Relaxed structures from a DFT study of cyclo[CCCH(O)CHCHCH] adsorbed on Ru(10-15)

They can include metastable forms and reference structures, such as a clean host or a free molecule. Learned potentials proposed many of the starting structures, and made any amorphous part.

A slab (C6H4ORu80), relaxed in rev-vdW-DF2 with the first 40 atoms held:
91
Lattice="12.5651 0 0 -1.1695 10.7792 0 0 0 22.5" pbc="T T F"
Ru 6.883 0.747 6
Ru 6.591 3.442 6
Ru 6.299 6.136 6
Ru 6.006 8.831 6
Ru 0.308 0.034 6.134
Ru 0.016 2.728 6.134
Ru -0.276 5.423 6.134
Ru -0.569 8.118 6.134
Ru 4.544 1.856 6.804
Ru 4.252 4.551 6.804
Ru 3.96 7.246 6.804
Ru 3.667 9.941 6.804
Ru 10.535 1.143 6.937
Ru 10.242 3.838 6.937
Ru 9.95 6.533 6.937
Ru 9.657 9.227 6.937
Ru 2.498 0.271 7.607
Ru 2.205 2.966 7.607
Ru 1.913 5.661 7.607
Ru 1.621 8.355 7.607
Ru 8.196 2.252 7.741
Ru 7.903 4.947 7.741
Ru 7.611 7.642 7.741
Ru 7.318 10.337 7.741
Ru 0.159 1.381 8.411
Ru -0.134 4.075 8.411
Ru -0.426 6.77 8.411
Ru -0.718 9.465 8.411
Ru 6.149 0.667 8.544
Ru 5.857 3.362 8.544
Ru 5.564 6.057 8.544
Ru 5.272 8.752 8.544
Ru 10.385 2.49 9.214
Ru 10.092 5.185 9.214
Ru 9.8 7.88 9.214
Ru 9.508 10.574 9.214
Ru 3.81 1.777 9.348
Ru 3.518 4.471 9.348
Ru 3.225 7.166 9.348
Ru 2.933 9.861 9.348
Ru 8.321 0.907 9.999
Ru 8.057 3.607 10.031
Ru 7.777 6.289 10.036
Ru 7.465 8.983 10.015
Ru 1.768 0.19 10.115
Ru 1.472 2.886 10.113
Ru 1.185 5.587 10.106
Ru 0.883 8.275 10.123
Ru 6 2.017 10.797
Ru 5.694 4.711 10.773
Ru 5.422 7.395 10.799
Ru 5.113 10.074 10.789
Ru 11.977 1.296 10.944
Ru 11.696 3.998 10.927
Ru 11.39 6.698 10.947
Ru 11.084 9.407 10.965
Ru 3.93 0.412 11.63
Ru 3.64 3.121 11.633
Ru 3.349 5.813 11.648
Ru 3.045 8.514 11.636
Ru 9.637 2.417 11.748
Ru 9.039 7.817 11.737
Ru 8.749 10.483 11.705
Ru 9.308 5.118 11.849
Ru 1.605 1.519 12.335
Ru 1.307 4.245 12.325
Ru 1.001 6.929 12.338
Ru 0.707 9.616 12.333
Ru 6.948 6.205 12.479
Ru 6.666 8.859 12.474
Ru 7.498 0.77 12.559
Ru 7.275 3.461 12.566
Ru 12.109 0.009 13.142
Ru 12.048 2.717 13.115
Ru 11.619 5.356 13.077
Ru 11.319 8.069 13.09
Ru 5.268 1.921 13.232
Ru 5.027 4.615 13.224
Ru 4.716 7.316 13.233
Ru 4.425 10.005 13.236
C 9.161 1.302 13.624
C 8.88 2.698 13.709
O 9.829 4.913 13.977
C 10.259 0.643 14.362
C 9.648 3.617 14.623
C 11.003 2.994 14.946
H 8.864 10.471 14.855
C 11.183 1.559 14.996
H 9.075 3.834 15.547
H 11.901 1.161 15.719
H 11.601 3.567 15.665

A slab (C6H4ORu80), relaxed in rev-vdW-DF2 with the first 40 atoms held:
91
Lattice="12.5651 0 0 -1.1695 10.7792 0 0 0 22.5" pbc="T T F"
Ru 6.883 0.747 6
Ru 6.591 3.442 6
Ru 6.299 6.136 6
Ru 6.006 8.831 6
Ru 0.308 0.034 6.134
Ru 0.016 2.728 6.134
Ru -0.276 5.423 6.134
Ru -0.569 8.118 6.134
Ru 4.544 1.856 6.804
Ru 4.252 4.551 6.804
Ru 3.96 7.246 6.804
Ru 3.667 9.941 6.804
Ru 10.535 1.143 6.937
Ru 10.242 3.838 6.937
Ru 9.95 6.533 6.937
Ru 9.657 9.227 6.937
Ru 2.498 0.271 7.607
Ru 2.205 2.966 7.607
Ru 1.913 5.661 7.607
Ru 1.621 8.355 7.607
Ru 8.196 2.252 7.741
Ru 7.903 4.947 7.741
Ru 7.611 7.642 7.741
Ru 7.318 10.337 7.741
Ru 0.159 1.381 8.411
Ru -0.134 4.075 8.411
Ru -0.426 6.77 8.411
Ru -0.718 9.465 8.411
Ru 6.149 0.667 8.544
Ru 5.857 3.362 8.544
Ru 5.564 6.057 8.544
Ru 5.272 8.752 8.544
Ru 10.385 2.49 9.214
Ru 10.092 5.185 9.214
Ru 9.8 7.88 9.214
Ru 9.508 10.574 9.214
Ru 3.81 1.777 9.348
Ru 3.518 4.471 9.348
Ru 3.225 7.166 9.348
Ru 2.933 9.861 9.348
Ru 8.328 0.895 10.006
Ru 8.058 3.601 10.03
Ru 7.786 6.286 10.036
Ru 7.466 8.982 10.011
Ru 1.774 0.183 10.113
Ru 1.472 2.889 10.121
Ru 1.187 5.594 10.103
Ru 0.878 8.274 10.117
Ru 5.976 2.015 10.782
Ru 5.703 4.716 10.791
Ru 5.421 7.401 10.802
Ru 5.121 10.089 10.799
Ru 11.995 1.285 10.922
Ru 11.707 4.017 10.91
Ru 11.388 6.689 10.948
Ru 11.08 9.407 10.961
Ru 3.924 0.414 11.63
Ru 3.634 3.116 11.637
Ru 3.345 5.807 11.647
Ru 3.044 8.514 11.633
Ru 9.634 2.395 11.711
Ru 9.038 7.809 11.745
Ru 8.751 10.492 11.743
Ru 9.29 5.079 11.859
Ru 1.634 1.479 12.339
Ru 1.324 4.31 12.337
Ru 0.997 6.934 12.335
Ru 0.686 9.617 12.341
Ru 7.235 3.474 12.502
Ru 6.945 6.22 12.479
Ru 6.644 8.864 12.478
Ru 7.518 0.776 12.558
Ru 12.083 2.686 13.003
Ru 11.594 5.338 13.089
Ru 11.325 8.062 13.092
Ru 10.895 10.775 13.128
Ru 5.226 1.923 13.235
Ru 4.983 4.634 13.234
Ru 4.705 7.315 13.229
Ru 4.378 9.967 13.233
C 9.954 1.004 13.672
C 10.28 2.399 13.745
O 9.779 4.778 13.941
C 8.712 0.642 14.377
C 8.05 3.126 14.502
C 9.537 3.465 14.514
C 7.772 1.688 14.678
H 7.452 10.448 14.866
H 7.464 3.759 15.183
H 6.924 1.417 15.323
H 9.91 3.531 15.559
